Relaxed crystal structures

HfCu2 (P6/mmm), relaxed in r2SCAN:
{"group": "P6/mmm", "cell": {"a": 4.233, "c": 2.859}, "sites": [["Hf", "1a", 0, 0, 0], ["Cu", "2d", "1/3", "2/3", 0.5]]}

HfCu2 (I4/mmm), relaxed in r2SCAN:
{"group": "I4/mmm", "cell": {"a": 3.263, "c": 8.373}, "sites": [["Hf", "2a", 0, 0, 0], ["Cu", "4e", 0, 0, 0.3219]]}

TiCu2 (Cmcm), no spin, relaxed in r2SCAN:
{"group": "Cmcm", "cell": {"a": 7.914, "b": 4.526, "c": 4.375}, "sites": [["Ti", "4c", 0, 0.212, 0.25], ["Cu", "8g", 0.3269, 0.1908, 0.25]]}

HfAu2 (I4/mmm), relaxed in r2SCAN:
{"group": "I4/mmm", "cell": {"a": 3.553, "c": 8.723}, "sites": [["Hf", "2a", 0, 0, 0], ["Au", "4e", 0, 0, 0.3325]]}

HfIr2 (I41/amd), relaxed in r2SCAN:
{"group": "I4_1/amd", "origin": 2, "cell": {"a": 3.937, "c": 24.713}, "sites": [["Hf", "8e", 0, 0.25, 0.2982], ["Ir", "8e", 0, 0.25, 0.1247], ["Ir", "8e", 0, 0.25, 0.7931]]}

HfIr2 (Cmmm), relaxed in r2SCAN:
{"group": "Cmmm", "cell": {"a": 12.353, "b": 3.985, "c": 3.892}, "sites": [["Hf", "4g", 0.3464, 0, 0], ["Ir", "4h", 0.1642, 0, 0.5], ["Ir", "2c", 0.5, 0, 0.5], ["Ir", "2a", 0, 0, 0]]}

Ir (Fm-3m), no spin, relaxed in r2SCAN:
{"group": "Fm-3m", "cell": {"a": 3.844}, "sites": [["Ir", "4a", 0, 0, 0]]}

Hf (P63/mmc), no spin, relaxed in r2SCAN:
{"group": "P6_3/mmc", "cell": {"a": 3.198, "c": 5.047}, "sites": [["Hf", "2c", "1/3", "2/3", 0.25]]}

HfSi2 (Cmcm), relaxed in r2SCAN:
{"group": "Cmcm", "cell": {"a": 3.655, "b": 14.587, "c": 3.642}, "sites": [["Hf", "4c", 0, 0.1058, 0.25], ["Si", "4c", 0, 0.4468, 0.25], ["Si", "4c", 0, 0.7498, 0.25]]}

HfW2 (Fd-3m), relaxed in r2SCAN:
{"group": "Fd-3m", "origin": 2, "cell": {"a": 7.587}, "sites": [["Hf", "8a", 0.125, 0.125, 0.125], ["W", "16d", 0.5, 0.5, 0.5]]}

HfW2 (I4/mmm), relaxed in r2SCAN:
{"group": "I4/mmm", "cell": {"a": 3.231, "c": 10.059}, "sites": [["Hf", "2a", 0, 0, 0], ["W", "4e", 0, 0, 0.3206]]}
